Relaxed crystal structures

TaS2 (P63/mmc), relaxed in r2SCAN+rVV10:
{"group": "P6_3/mmc", "cell": {"a": 3.324, "c": 12.229}, "sites": [["Ta", "2b", 0, 0, 0.25], ["S", "4f", "1/3", "2/3", 0.1226]]}

InGaS (P-3m1), relaxed in r2SCAN+rVV10:
{"group": "P-3m1", "cell": {"a": 3.519, "c": 13.066}, "sites": [["Ga", "2c", 0, 0, 0.0934], ["S", "2d", "1/3", "2/3", 0.1805], ["In", "2d", "2/3", "1/3", 0.4041]]}

Ca2InS3 (I4/mmm), relaxed in r2SCAN+rVV10:
{"group": "I4/mmm", "cell": {"a": 3.974, "c": 17.259}, "sites": [["In", "2a", 0, 0, 0], ["S", "2b", 0, 0, 0.5], ["S", "4e", 0, 0, 0.1681], ["Ca", "4e", 0, 0, 0.3336]]}

NaIn2S3 (P-3m1), relaxed in r2SCAN+rVV10:
{"group": "P-3m1", "cell": {"a": 3.864, "c": 9.748}, "sites": [["Na", "1a", 0, 0, 0], ["S", "2d", "1/3", "2/3", 0.1857], ["In", "2d", "2/3", "1/3", 0.3308], ["S", "1b", 0, 0, 0.5]]}

Mg3InS4 (P4/mmm), relaxed in r2SCAN+rVV10:
{"group": "P4/mmm", "cell": {"a": 3.749, "c": 10.723}, "sites": [["In", "1a", 0, 0, 0], ["S", "1c", 0.5, 0.5, 0], ["S", "2g", 0, 0, 0.2614], ["Mg", "2h", 0.5, 0.5, 0.26], ["Mg", "1b", 0, 0, 0.5], ["S", "1d", 0.5, 0.5, 0.5]]}

KIn2S3 (P-3m1), relaxed in r2SCAN+rVV10:
{"group": "P-3m1", "cell": {"a": 3.913, "c": 10.423}, "sites": [["K", "1a", 0, 0, 0], ["S", "2d", "1/3", "2/3", 0.2105], ["In", "2d", "2/3", "1/3", 0.3434], ["S", "1b", 0, 0, 0.5]]}

Ca3InS4 (I4/mmm), relaxed in r2SCAN+rVV10:
{"group": "I4/mmm", "cell": {"a": 5.636, "c": 11.469}, "sites": [["In", "2a", 0, 0, 0], ["Ca", "2b", 0, 0, 0.5], ["Ca", "4d", 0, 0.5, 0.25], ["S", "4c", 0, 0.5, 0], ["S", "4e", 0, 0, 0.2542]]}

PbTaS2 (P63/mmc), relaxed in r2SCAN+rVV10:
{"group": "P6_3/mmc", "cell": {"a": 3.345, "c": 17.791}, "sites": [["Pb", "2a", 0, 0, 0], ["Ta", "2c", "1/3", "2/3", 0.25], ["S", "4e", 0, 0, 0.1634]]}
